Relaxed surfaces of Cu2ZnGeTeS3 (P1)

Miller indices refer to the conventional cell with roughly a = 5.5 Å, b = 5.5 Å, c = 6.7 Å, alpha = 65.9°, beta = 65.9°, gamma = 90.0°. A slab's termination, or an adsorbate's site, needn't be the most stable one. Unless it was free, the lattice is the bulk crystal's, which may come from another functional.

A (011) slab (6 Cu, 3 Ge, 9 S, 3 Te and 3 Zn atoms), relaxed in r2SCAN with the first 8 atoms held:
24
Lattice="5.482 0 0 -2.6614 6.1203 0 0 0 28.113" pbc="T T F"
S 1.399 0.749 12.014
Zn 2.966 2.448 12.53
Te 1.43 4.406 13.239
Ge 0.16 0.221 13.871
S 4.274 1.982 14.424
Cu -0.028 3.781 15.238
S -1.178 5.733 15.61
Cu 2.739 1.477 16.099
S -1.377 4.418 7.29
Te 1.31 1.996 8.064
Zn -0.108 5.929 8.34
Ge 2.871 3.799 8.965
S 1.619 5.593 9.738
Cu 0.065 1.345 10.207
S -1.27 3.163 10.729
Cu -0.054 5.045 11.224
S 1.459 3.252 16.868
Zn 2.989 4.961 17.348
Te 4.162 0.825 18.163
Ge 0.286 2.763 18.778
S -1.108 4.548 19.266
Cu 2.288 0.505 19.778
Cu 2.869 3.365 20.216
S 1.2 2.171 20.765

A (010) slab (12 Cu, 6 Ge, 18 S, 6 Te and 6 Zn atoms), relaxed in r2SCAN with the first 22 atoms held:
48
Lattice="6.6561 0 0 -2.1763 10.007 0 0 0 29.0208" pbc="T T F"
S 5.482 4.83 11.46
S 1.065 9.833 11.46
Cu 2.365 1.9 12.05
Cu 4.605 6.903 12.05
Te -0.068 1.443 12.704
Te 2.172 6.447 12.704
Cu 5.378 3.582 13.391
Cu 0.962 8.586 13.391
S 3.269 2.9 13.956
S -1.147 7.903 13.956
Ge 2.126 4.769 14.636
Ge 4.366 9.772 14.636
S -0.021 4.28 15.181
S 2.219 9.284 15.181
Zn 3.172 1.226 15.629
Zn -1.244 6.23 15.629
S 0.995 0.768 16.38
S 3.235 5.771 16.38
Cu 0.119 2.842 16.971
Cu 2.359 7.845 16.971
Te 4.342 2.385 17.625
Te -0.074 7.388 17.625
Te 4.161 5.1 7.43
Te 2.115 0.273 7.511
Cu -0.464 6.214 8.067
Cu 3.492 7.056 8.861
S 5.488 1.915 9.026
Cu 1.035 2.038 8.951
S 1.201 7.024 9.133
Ge -0.005 8.96 9.611
Ge 4.406 3.778 9.66
S 2.245 3.333 10.289
S 4.525 8.364 10.306
Zn 5.392 0.285 10.661
Zn 0.987 5.253 10.698
Cu 3.237 4.569 18.38
Cu -1.179 9.595 18.382
S 1.078 3.865 18.817
S 3.308 8.87 18.831
Ge 4.233 0.669 19.519
Ge -0.032 5.748 19.576
Zn 0.734 1.975 20.029
Zn 2.813 7.109 20.148
S 4.429 5.423 20.179
S 2.16 0.223 20.259
Cu 4.691 3.444 20.898
S 5.467 1.492 21.257
S 1.04 6.489 21.333

A (101) slab (12 Cu, 6 Ge, 18 S, 6 Te and 6 Zn atoms), relaxed in r2SCAN with the first 20 atoms held:
48
Lattice="6.6737 0 0 2.2881 10.0668 0 0 0 28.8946" pbc="T T F"
S 5.396 3.876 11.557
S 3.204 8.91 11.557
Cu 4.226 1.949 12.008
Cu 2.033 6.982 12.008
S 2.091 2.375 12.832
S 6.572 7.408 12.832
Cu 1.224 0.297 13.307
Cu 5.705 5.33 13.307
Te 5.493 0.861 13.949
Te 3.3 5.895 13.949
Ge 2.073 3.765 14.661
Ge 6.554 8.799 14.661
S 6.589 4.35 15.176
S 4.396 9.383 15.176
Zn 5.399 2.466 15.977
Zn 3.206 7.499 15.977
S 3.127 2.824 16.436
S 7.608 7.858 16.436
Cu 1.956 0.897 16.886
Cu 6.437 5.93 16.886
S 3.981 3.665 7.918
S 2.013 8.437 8.003
Cu 5.911 2.828 8.069
Te 5.422 6.971 8.814
Te 1.171 1.722 8.944
Cu 3.74 1.774 9.022
Cu 7.871 6.733 9.136
Ge 8.787 9.711 9.709
Ge 4.284 4.907 9.783
S 4.403 0.282 10.454
S 2.134 5.307 10.471
Zn 0.931 3.373 10.983
Zn 5.418 8.42 10.954
S 6.501 1.294 17.713
S 4.298 6.355 17.721
Cu 3.442 4.3 18.168
Cu 7.946 9.29 18.193
Te 7.679 4.771 18.838
Te 5.509 9.829 18.837
Ge 4.164 7.743 19.529
Ge 6.472 2.592 19.582
S 4.284 3.157 20.011
S 2.12 8.405 20.135
Zn 7.283 6.737 20.374
Zn 2.653 1.563 20.504
Cu 4.66 5.022 20.944
S 5.251 7.005 21.416
S 0.681 1.873 21.457
